Relaxed structures from a DFT study of Ti(OiPr)4 adsorbed on β-Si3N4(0001) with 6.0 F and 6.0 NH per nm²

They can include metastable forms and reference structures, such as a clean host or a free molecule. Learned potentials proposed many of the starting structures, and made any amorphous part.

A slab (C12F9H55N60O4Si45Ti), relaxed in r2SCAN+rVV10 with the first 60 atoms held:
186
Lattice="13.1581 0 0 -6.5791 11.3953 0 0 0 32" pbc="T T F"
H 10.907 0.976 5
H 6.859 1.361 5
H 1.971 1.461 5
H 4.328 4.775 5
H 0.28 5.159 5
H 8.55 5.26 5
H -2.251 8.573 5
H 6.859 8.957 5
H 1.971 9.058 5
H 4.546 1.866 5.36
H -0.657 2.727 5.36
H 9.268 3.005 5.359
H -2.033 5.664 5.36
H 5.922 6.525 5.36
H 2.689 6.803 5.359
H 4.546 9.463 5.36
H -0.657 10.323 5.36
H -3.89 10.602 5.359
N 8.772 0 6.197
Si 10.487 0.212 6.197
Si 7.731 1.379 6.197
Si 1.52 2.207 6.197
N -0.203 2.392 6.197
N 4.609 2.426 6.197
N 8.752 2.779 6.197
N 2.193 3.798 6.197
Si 3.908 4.011 6.197
Si 1.152 5.177 6.197
Si 8.099 6.006 6.197
N -1.97 6.225 6.197
N 6.376 6.191 6.197
N 2.173 6.577 6.197
N -4.386 7.597 6.197
Si -2.672 7.809 6.197
Si 7.731 8.975 6.197
Si 1.52 9.804 6.197
N -0.203 9.989 6.197
N 4.609 10.023 6.197
N -4.406 10.375 6.197
N 4.386 0 7.649
N 10.985 1.02 7.649
N 1.97 1.372 7.649
N 6.782 1.406 7.649
Si 5.059 1.591 7.649
Si -1.152 2.42 7.649
Si 9.251 3.586 7.649
N -2.193 3.799 7.649
N 4.406 4.818 7.649
N 0.203 5.205 7.649
N 8.549 5.171 7.649
Si -1.52 5.389 7.649
Si 5.427 6.218 7.649
Si 2.672 7.384 7.649
N 4.386 7.597 7.649
N -2.173 8.617 7.649
N 1.97 8.969 7.649
N 6.782 9.003 7.649
Si 5.059 9.188 7.649
Si -1.152 10.017 7.649
Si -3.908 11.183 7.649
N 8.771 0.001 9.104
Si 10.487 0.201 9.091
Si 7.736 1.385 9.092
Si 1.511 2.208 9.093
N -0.217 2.387 9.102
N 4.621 2.413 9.109
N 8.755 2.793 9.102
N 2.193 3.797 9.104
Si 3.91 3.997 9.091
Si 1.161 5.183 9.091
Si 8.089 6.011 9.091
N -1.959 6.215 9.102
N 6.361 6.186 9.103
N 2.177 6.592 9.103
N -4.385 7.598 9.104
Si -2.668 7.801 9.092
Si 7.742 8.985 9.09
Si 1.506 9.809 9.091
N -0.221 9.985 9.109
N 4.621 10.013 9.104
N -4.401 10.393 9.109
N 10.953 1.027 10.535
N 1.991 1.397 10.54
N 6.793 1.375 10.537
N 4.369 4.826 10.531
N 0.213 5.174 10.535
N 8.571 5.194 10.534
N -2.206 8.624 10.537
N 1.995 8.997 10.532
N 6.794 8.968 10.531
Si 5.074 1.591 10.586
Si -1.164 2.408 10.565
Si 9.245 3.602 10.564
Si -1.503 5.386 10.565
Si 5.415 6.202 10.568
Si 2.664 7.403 10.568
Si 5.079 9.185 10.568
Si -1.159 10.004 10.586
Si -3.915 11.195 10.586
N 4.386 0 10.685
N -2.193 3.799 10.663
N 4.386 7.597 10.676
N -0.148 2.365 11.94
N 8.699 2.743 11.94
N 6.435 6.143 11.943
N -1.973 6.289 11.94
N 2.102 6.549 11.944
N 4.621 10.098 11.944
Si 10.47 0.229 11.978
Si 7.736 1.351 11.974
Si 1.539 2.224 11.978
N 4.61 2.503 11.962
Si 3.881 4.028 11.975
Si 1.145 5.154 11.979
Si 8.122 6.012 11.978
Si -2.697 7.819 11.974
Si 7.729 8.944 11.975
Si 1.547 9.818 11.976
N -0.138 9.951 11.962
N -4.472 10.338 11.963
N 8.78 0 12.13
N 2.189 3.804 12.132
N 8.769 7.59 12.132
H 4.597 1.988 12.844
H -0.613 2.611 12.804
H 9.146 3.021 12.804
H -1.954 5.763 12.804
H 5.973 6.418 12.8
H 2.573 6.811 12.801
H 4.613 9.56 12.801
H -0.577 10.227 12.842
H -4.007 10.579 12.84
F 4.322 4.916 13.229
F 6.741 8.88 13.231
F 2.092 8.995 13.235
F 10.931 1.064 13.26
F 6.794 1.341 13.25
F 2.011 1.415 13.259
F 0.191 5.136 13.26
F 8.615 5.195 13.26
F -2.234 8.641 13.251
H 5.741 3.339 14.495
H 0.036 8.593 14.526
H -5.71 10.818 14.524
O 4.638 1.716 15.01
O -0.829 10.362 15.013
O -3.744 10.768 15.02
C 5.385 2.86 15.414
C -0.229 9.141 15.437
C -5.104 10.759 15.436
H 3.59 4.047 15.543
H 8.036 8.604 15.514
Ti 4.41 0.026 15.644
H 1.701 10.084 15.615
H 7.207 1.74 15.703
H -2.116 8.119 15.662
H 1.451 1.492 15.791
C -5.388 9.449 16.149
C 6.593 2.46 16.246
C 4.462 3.813 16.153
C -1.207 8.295 16.237
C 1.035 9.463 16.215
C 1.158 0.573 16.3
H 4.981 4.746 16.387
H 6.712 9.37 16.405
H 0.087 0.618 16.511
H 7.203 3.337 16.473
H -0.758 7.331 16.484
H 1.565 8.547 16.485
H 4.125 3.357 17.087
H -4.799 9.393 17.069
H 0.782 10.004 17.131
H 6.275 2.009 17.189
H -1.475 8.798 17.17
H 1.692 0.509 17.251
O 4.394 0.028 17.426
H 2.938 1.753 18.791
C -2.388 11.385 18.82
H -3.22 10.691 19.01
H -0.884 9.862 19.145
H 4.639 2.068 19.172
H 6.285 0.129 19.297
C 3.811 1.372 19.323
C -1.136 10.86 19.503
H 3.579 1.337 20.39
H -1.285 10.812 20.583

A slab (C12F9H55N60O4Si45Ti), relaxed in r2SCAN+rVV10 with the first 60 atoms held:
186
Lattice="13.1581 0 0 -6.5791 11.3953 0 0 0 32" pbc="T T F"
H 10.907 0.976 5
H 6.859 1.361 5
H 1.971 1.461 5
H 4.328 4.775 5
H 0.28 5.159 5
H 8.55 5.26 5
H -2.251 8.573 5
H 6.859 8.957 5
H 1.971 9.058 5
H 4.546 1.866 5.36
H -0.657 2.727 5.36
H 9.268 3.005 5.359
H -2.033 5.664 5.36
H 5.922 6.525 5.36
H 2.689 6.803 5.359
H 4.546 9.463 5.36
H -0.657 10.323 5.36
H -3.89 10.602 5.359
N 8.772 0 6.197
Si 10.487 0.212 6.197
Si 7.731 1.379 6.197
Si 1.52 2.207 6.197
N -0.203 2.392 6.197
N 4.609 2.426 6.197
N 8.752 2.779 6.197
N 2.193 3.798 6.197
Si 3.908 4.011 6.197
Si 1.152 5.177 6.197
Si 8.099 6.006 6.197
N -1.97 6.225 6.197
N 6.376 6.191 6.197
N 2.173 6.577 6.197
N -4.386 7.597 6.197
Si -2.672 7.809 6.197
Si 7.731 8.975 6.197
Si 1.52 9.804 6.197
N -0.203 9.989 6.197
N 4.609 10.023 6.197
N -4.406 10.375 6.197
N 4.386 0 7.649
N 10.985 1.02 7.649
N 1.97 1.372 7.649
N 6.782 1.406 7.649
Si 5.059 1.591 7.649
Si -1.152 2.42 7.649
Si 9.251 3.586 7.649
N -2.193 3.799 7.649
N 4.406 4.818 7.649
N 0.203 5.205 7.649
N 8.549 5.171 7.649
Si -1.52 5.389 7.649
Si 5.427 6.218 7.649
Si 2.672 7.384 7.649
N 4.386 7.597 7.649
N -2.173 8.617 7.649
N 1.97 8.969 7.649
N 6.782 9.003 7.649
Si 5.059 9.188 7.649
Si -1.152 10.017 7.649
Si -3.908 11.183 7.649
N 8.772 0 9.104
Si 10.489 0.201 9.092
Si 7.74 1.385 9.091
Si 1.51 2.212 9.092
N -0.218 2.388 9.104
N 4.619 2.416 9.103
N 8.756 2.794 9.104
N 2.193 3.799 9.105
Si 3.91 4.002 9.092
Si 1.162 5.187 9.093
Si 8.088 6.01 9.092
N -1.956 6.214 9.105
N 6.36 6.185 9.104
N 2.178 6.595 9.109
N -4.386 7.597 9.102
Si -2.67 7.798 9.091
Si 7.738 8.982 9.09
Si 1.511 9.807 9.092
N -0.218 9.984 9.103
N 4.622 10.012 9.107
N -4.404 10.392 9.103
N 10.947 1.032 10.533
N 1.993 1.399 10.538
N 6.791 1.373 10.534
N 4.373 4.827 10.535
N 0.219 5.174 10.539
N 8.572 5.197 10.536
N -2.206 8.623 10.534
N 1.995 8.996 10.537
N 6.793 8.97 10.531
Si 5.074 1.586 10.566
Si -1.162 2.406 10.569
Si 9.245 3.604 10.569
Si -1.497 5.388 10.571
Si 5.417 6.208 10.572
Si 2.667 7.4 10.584
Si 5.075 9.191 10.583
Si -1.163 10.003 10.566
Si -3.917 11.199 10.569
N -2.191 3.8 10.675
N 4.388 7.6 10.674
N -2.196 11.393 10.669
N -0.14 2.353 11.945
N 4.604 2.491 11.939
N 8.682 2.751 11.944
N 6.437 6.156 11.948
N -1.96 6.299 11.947
N -0.143 9.957 11.94
N -4.472 10.339 11.944
Si 10.465 0.23 11.977
Si 7.725 1.357 11.977
Si 1.548 2.222 11.981
Si 3.891 4.026 11.979
Si 1.155 5.16 11.985
Si 8.122 6.015 11.981
N 2.117 6.55 11.967
Si -2.692 7.824 11.976
Si 7.731 8.94 11.967
Si 1.544 9.822 11.975
N 4.616 10.103 11.958
N 8.77 0.007 12.132
N 2.196 3.803 12.14
N -4.381 7.592 12.126
H 4.63 1.969 12.806
H -0.603 2.624 12.803
H 9.133 3.026 12.807
H -1.946 5.771 12.81
H 5.972 6.435 12.805
H 2.551 6.832 12.847
H -0.607 10.2 12.806
H -4.012 10.604 12.806
H 4.637 9.612 12.854
F 10.906 1.111 13.235
F 0.178 5.116 13.25
F 6.768 8.894 13.231
F 6.769 1.339 13.257
F 2.039 1.403 13.261
F 4.381 4.843 13.252
F 8.627 5.199 13.256
F -2.241 8.67 13.252
F 2.03 9.009 13.255
H 5.997 10.997 14.479
H 2.321 5.199 14.658
H -0.245 9.215 14.764
H 1.46 11.059 14.826
O 4.598 9.615 14.983
H -0.997 10.805 15.044
O 3.075 7.041 15.069
C 5.588 10.56 15.397
C 2.542 5.807 15.543
C -0.328 10.048 15.462
H 7.129 9.056 15.571
H 10.694 0.719 15.678
H 0.543 6.611 15.674
H 4.488 4.922 15.804
C 1.04 10.642 15.751
Ti 3.38 8.635 15.923
C 11.519 0.263 16.225
O 1.897 9.61 16.193
C 6.706 9.868 16.159
C 1.245 6.053 16.296
H 6.925 1.165 16.443
C 3.575 5.072 16.38
H -0.775 9.669 16.384
H -5.659 10.584 16.387
H 12.248 1.04 16.467
H 0.78 5.107 16.581
H 3.191 4.096 16.686
C 7.554 0.346 16.797
H 8.55 0.741 17.003
H 6.328 9.457 17.097
H 1.436 6.63 17.207
H 4.556 11.246 17.164
H 3.816 5.65 17.274
O 4.052 8.311 17.553
H 0.554 11.353 17.727
H 2.727 10.243 18.834
C 4.127 8.599 18.935
H 4.996 9.259 19.08
H 1.998 8.689 19.245
H 5.248 6.793 19.313
C 2.875 9.322 19.398
H 3.503 6.642 19.586
C 4.364 7.305 19.696
H 2.949 9.566 20.459
H 4.511 7.509 20.758

A slab (C12F9H55N60O4Si45Ti), relaxed in r2SCAN+rVV10 with the first 60 atoms held:
186
Lattice="13.1581 0 0 -6.5791 11.3953 0 0 0 32" pbc="T T F"
H 10.907 0.976 5
H 6.859 1.361 5
H 1.971 1.461 5
H 4.328 4.775 5
H 0.28 5.159 5
H 8.55 5.26 5
H -2.251 8.573 5
H 6.859 8.957 5
H 1.971 9.058 5
H 4.546 1.866 5.36
H -0.657 2.727 5.36
H 9.268 3.005 5.359
H -2.033 5.664 5.36
H 5.922 6.525 5.36
H 2.689 6.803 5.359
H 4.546 9.463 5.36
H -0.657 10.323 5.36
H -3.89 10.602 5.359
N 8.772 0 6.197
Si 10.487 0.212 6.197
Si 7.731 1.379 6.197
Si 1.52 2.207 6.197
N -0.203 2.392 6.197
N 4.609 2.426 6.197
N 8.752 2.779 6.197
N 2.193 3.798 6.197
Si 3.908 4.011 6.197
Si 1.152 5.177 6.197
Si 8.099 6.006 6.197
N -1.97 6.225 6.197
N 6.376 6.191 6.197
N 2.173 6.577 6.197
N -4.386 7.597 6.197
Si -2.672 7.809 6.197
Si 7.731 8.975 6.197
Si 1.52 9.804 6.197
N -0.203 9.989 6.197
N 4.609 10.023 6.197
N -4.406 10.375 6.197
N 4.386 0 7.649
N 10.985 1.02 7.649
N 1.97 1.372 7.649
N 6.782 1.406 7.649
Si 5.059 1.591 7.649
Si -1.152 2.42 7.649
Si 9.251 3.586 7.649
N -2.193 3.799 7.649
N 4.406 4.818 7.649
N 0.203 5.205 7.649
N 8.549 5.171 7.649
Si -1.52 5.389 7.649
Si 5.427 6.218 7.649
Si 2.672 7.384 7.649
N 4.386 7.597 7.649
N -2.173 8.617 7.649
N 1.97 8.969 7.649
N 6.782 9.003 7.649
Si 5.059 9.188 7.649
Si -1.152 10.017 7.649
Si -3.908 11.183 7.649
N 8.77 0.001 9.105
Si 10.486 0.202 9.091
Si 7.735 1.386 9.093
Si 1.511 2.208 9.093
N -0.217 2.386 9.102
N 4.621 2.413 9.109
N 8.754 2.793 9.102
N 2.193 3.796 9.105
Si 3.911 3.997 9.091
Si 1.161 5.182 9.091
Si 8.089 6.012 9.091
N -1.957 6.216 9.102
N 6.361 6.186 9.103
N 2.177 6.591 9.103
N -4.385 7.599 9.105
Si -2.668 7.802 9.094
Si 7.741 8.985 9.09
Si 1.506 9.808 9.09
N -0.222 9.985 9.109
N 4.62 10.013 9.103
N -4.401 10.393 9.109
N 10.95 1.028 10.534
N 1.991 1.395 10.539
N 6.792 1.376 10.539
N 4.371 4.826 10.532
N 0.214 5.171 10.535
N 8.573 5.197 10.534
N -2.205 8.623 10.541
N 1.994 8.995 10.531
N 6.793 8.969 10.53
Si 5.073 1.59 10.586
Si -1.165 2.408 10.563
Si 9.247 3.604 10.562
Si -1.502 5.385 10.563
Si 5.416 6.204 10.568
Si 2.664 7.401 10.568
Si 5.077 9.186 10.567
Si -1.16 10.005 10.586
Si -3.914 11.195 10.585
N 4.386 -0.001 10.681
N -2.192 3.799 10.658
N 4.386 7.597 10.675
N -0.149 2.367 11.938
N 8.705 2.745 11.937
N 6.44 6.15 11.941
N -1.975 6.284 11.939
N 2.107 6.541 11.942
N 4.612 10.099 11.941
Si 10.464 0.231 11.977
Si 7.732 1.361 11.979
Si 1.536 2.217 11.978
N 4.608 2.498 11.963
Si 3.887 4.026 11.975
Si 1.148 5.148 11.978
Si 8.126 6.016 11.978
Si -2.688 7.818 11.982
Si 7.726 8.948 11.972
Si 1.544 9.815 11.974
N -0.14 9.951 11.964
N -4.471 10.338 11.963
N 8.771 0.002 12.134
N 2.192 3.797 12.135
N -4.385 7.596 12.136
H -0.617 2.597 12.805
H 9.136 3.037 12.805
H -1.938 5.764 12.806
H 5.976 6.411 12.802
H 2.564 6.814 12.803
H 4.616 9.566 12.801
H -4.036 10.6 12.847
H 4.622 1.997 12.851
H -0.581 10.197 12.851
F 4.34 4.902 13.234
F 6.733 8.895 13.225
F 2.083 8.983 13.228
F 10.924 1.064 13.26
F 1.989 1.391 13.257
F 6.793 1.385 13.26
F 0.195 5.13 13.26
F 8.618 5.2 13.26
F -2.206 8.619 13.267
H 3.096 3.342 14.642
H -4.469 8.677 14.633
H 1.347 10.852 14.611
O 4.212 1.714 15.114
O -3.557 10.423 15.114
O -0.619 10.719 15.095
C 3.452 2.837 15.546
C -4.269 9.268 15.533
H 7.014 10.326 15.458
C 0.739 10.763 15.517
H 0.852 8.614 15.57
Ti 4.408 0.017 15.738
H 5.216 4.061 15.699
H 1.631 1.702 15.77
H 7.285 1.499 15.852
H -2.464 8.191 16.019
C 1.08 9.461 16.218
C -5.585 9.7 16.154
C 2.232 2.407 16.347
C 4.361 3.78 16.314
C 7.591 0.592 16.378
H 6.962 8.831 16.408
C -3.432 8.414 16.471
H 2.141 9.427 16.473
H 8.657 0.665 16.605
H 1.614 3.274 16.589
H 3.824 4.687 16.6
H -3.942 7.471 16.682
H 0.496 9.366 17.137
H -5.395 10.273 17.066
H 4.728 3.29 17.22
H 7.041 0.53 17.32
H 2.533 1.928 17.282
H -3.269 8.936 17.417
O 4.411 0.002 17.521
H -1.52 9.253 18.913
C -2.294 11.274 18.919
H -3.33 10.969 19.128
H 3.857 1.98 19.211
H 5.569 1.552 19.35
H -0.312 10.5 19.258
C -1.347 10.199 19.428
C 4.552 1.223 19.575
H -1.491 10.043 20.498
H 4.445 1.146 20.658

A slab (C12F9H55N60O4Si45Ti), relaxed in r2SCAN+rVV10 with the first 60 atoms held:
186
Lattice="13.1581 0 0 -6.5791 11.3953 0 0 0 32" pbc="T T F"
H 10.907 0.976 5
H 6.859 1.361 5
H 1.971 1.461 5
H 4.328 4.775 5
H 0.28 5.159 5
H 8.55 5.26 5
H -2.251 8.573 5
H 6.859 8.957 5
H 1.971 9.058 5
H 4.546 1.866 5.36
H -0.657 2.727 5.36
H 9.268 3.005 5.359
H -2.033 5.664 5.36
H 5.922 6.525 5.36
H 2.689 6.803 5.359
H 4.546 9.463 5.36
H -0.657 10.323 5.36
H -3.89 10.602 5.359
N 8.772 0 6.197
Si 10.487 0.212 6.197
Si 7.731 1.379 6.197
Si 1.52 2.207 6.197
N -0.203 2.392 6.197
N 4.609 2.426 6.197
N 8.752 2.779 6.197
N 2.193 3.798 6.197
Si 3.908 4.011 6.197
Si 1.152 5.177 6.197
Si 8.099 6.006 6.197
N -1.97 6.225 6.197
N 6.376 6.191 6.197
N 2.173 6.577 6.197
N -4.386 7.597 6.197
Si -2.672 7.809 6.197
Si 7.731 8.975 6.197
Si 1.52 9.804 6.197
N -0.203 9.989 6.197
N 4.609 10.023 6.197
N -4.406 10.375 6.197
N 4.386 0 7.649
N 10.985 1.02 7.649
N 1.97 1.372 7.649
N 6.782 1.406 7.649
Si 5.059 1.591 7.649
Si -1.152 2.42 7.649
Si 9.251 3.586 7.649
N -2.193 3.799 7.649
N 4.406 4.818 7.649
N 0.203 5.205 7.649
N 8.549 5.171 7.649
Si -1.52 5.389 7.649
Si 5.427 6.218 7.649
Si 2.672 7.384 7.649
N 4.386 7.597 7.649
N -2.173 8.617 7.649
N 1.97 8.969 7.649
N 6.782 9.003 7.649
Si 5.059 9.188 7.649
Si -1.152 10.017 7.649
Si -3.908 11.183 7.649
N 8.773 -0.001 9.103
Si 10.488 0.201 9.092
Si 7.739 1.385 9.087
Si 1.51 2.21 9.092
N -0.219 2.387 9.104
N 4.621 2.414 9.108
N 8.757 2.794 9.105
N 2.192 3.798 9.105
Si 3.909 3.999 9.093
Si 1.159 5.184 9.092
Si 8.089 6.01 9.092
N -1.958 6.214 9.104
N 6.361 6.185 9.104
N 2.175 6.593 9.104
N -4.385 7.597 9.105
Si -2.668 7.8 9.092
Si 7.74 8.983 9.092
Si 1.507 9.806 9.094
N -0.22 9.982 9.106
N 4.622 10.012 9.104
N -4.402 10.391 9.104
N 10.952 1.026 10.536
N 1.994 1.397 10.535
N 6.795 1.369 10.527
N 4.364 4.829 10.535
N 0.214 5.17 10.538
N 8.572 5.197 10.537
N -2.204 8.623 10.537
N 1.991 8.994 10.539
N 6.794 8.969 10.536
Si 5.076 1.591 10.582
Si -1.164 2.407 10.568
Si 9.243 3.602 10.573
Si -1.503 5.387 10.57
Si 5.413 6.203 10.568
Si 2.662 7.401 10.57
Si 5.077 9.182 10.568
Si -1.157 10.003 10.581
Si -3.909 11.198 10.57
N 4.389 -0.001 10.675
N -2.195 3.799 10.671
N 4.384 7.596 10.671
N -0.143 2.362 11.94
N 8.687 2.743 11.946
N 6.433 6.151 11.943
N -1.969 6.295 11.947
N 2.106 6.54 11.945
N 4.616 10.09 11.943
N -4.465 10.338 11.945
Si 10.472 0.223 11.979
Si 7.744 1.344 11.954
Si 1.543 2.216 11.978
N 4.612 2.501 11.955
Si 3.888 4.025 11.981
Si 1.148 5.146 11.982
Si 8.119 6.018 11.977
Si -2.696 7.824 11.977
Si 7.728 8.949 11.98
Si 1.545 9.813 11.988
N -0.14 9.953 11.958
N 2.193 3.795 12.14
N 8.769 7.595 12.132
N 2.201 11.393 12.136
H -0.61 2.598 12.807
H 9.109 3.005 12.83
H -1.957 5.765 12.809
H 5.966 6.388 12.809
H 2.56 6.816 12.807
H 4.629 9.562 12.806
H -0.554 10.288 12.827
H -3.997 10.605 12.802
H 4.71 2.04 12.86
F 6.718 1.308 13.181
F 2.076 8.986 13.246
F 10.953 1.051 13.251
F 2.01 1.382 13.252
F 4.34 4.882 13.252
F 0.192 5.128 13.262
F 8.611 5.202 13.258
F -2.246 8.664 13.255
F 6.772 8.925 13.258
H 9.999 3.788 14.69
H -0.172 8.747 14.685
H 3.204 2.924 14.76
O 4.969 1.965 15.028
O -0.057 10.749 14.967
O 8.071 2.011 15.335
H 10.694 2.256 15.267
C -0.182 9.449 15.528
H 2.739 0.651 15.595
Ti 6.492 1.092 15.565
C 3.797 2.529 15.595
C 10.166 3.159 15.569
H -2.336 9.555 15.591
H 7.808 4.631 15.736
H 1.938 9.297 15.874
H 4.749 4.423 15.972
C 8.84 2.807 16.224
C 2.984 1.452 16.293
H 10.794 3.719 16.265
C -1.509 9.313 16.257
C 1.008 9.147 16.423
C 4.155 3.685 16.512
C 8.061 4.05 16.625
H -1.646 8.29 16.616
H 2.051 1.863 16.685
H 0.971 8.113 16.773
H 3.251 4.171 16.886
H 3.556 1.029 17.121
H 9.051 2.21 17.121
H 7.136 3.775 17.136
H -1.543 9.989 17.114
O 6.381 0.969 17.335
H 8.652 4.678 17.296
H 1.004 9.806 17.294
H 4.732 3.325 17.366
H 8.552 0.146 18.569
C 6.447 0.628 18.702
H -0.465 10.98 18.793
H 4.485 1.429 19.149
C 7.88 0.731 19.199
H 8.208 1.772 19.187
H 5.822 2.56 19.419
C 5.511 1.516 19.504
H 7.95 0.358 20.223
H 5.538 1.234 20.558

The free adsorbate (C12H28O4Ti), relaxed in r2SCAN+rVV10:
45
C12H28O4Ti
Ti -0.111 -0.109 -0.769
C 0.558 -0.911 3.188
C -0.425 -0.139 2.325
C -0.271 1.364 2.481
O -0.246 -0.515 0.977
H 0.447 -1.984 3.027
H 1.582 -0.626 2.933
H 0.392 -0.697 4.245
H -1.448 -0.426 2.608
H 0.743 1.664 2.207
H -0.967 1.895 1.83
H -0.456 1.664 3.514
C 3.05 -1.911 -0.137
C 2.135 -2.085 -1.338
C 1.263 -3.325 -1.222
O 1.319 -0.939 -1.489
H 3.646 -1.003 -0.24
H 2.451 -1.833 0.773
H 3.725 -2.762 -0.038
H 2.744 -2.157 -2.249
H 0.591 -3.399 -2.078
H 1.875 -4.227 -1.176
H 0.659 -3.269 -0.312
C 2.249 2.542 -1.169
C 0.764 2.806 -1.359
C 0.285 4.013 -0.57
O 0.015 1.678 -0.96
H 2.841 3.391 -1.516
H 2.464 2.38 -0.11
H 2.552 1.653 -1.723
H 0.564 2.975 -2.426
H 0.481 3.866 0.494
H -0.787 4.157 -0.708
H 0.803 4.916 -0.898
C -3.449 0.471 -0.572
C -2.99 -0.791 -1.288
C -3.262 -2.043 -0.469
O -1.612 -0.716 -1.589
H -4.529 0.457 -0.409
H -3.194 1.356 -1.156
H -2.958 0.547 0.402
H -3.519 -0.867 -2.247
H -4.329 -2.151 -0.265
H -2.917 -2.928 -1.003
H -2.728 -1.983 0.482
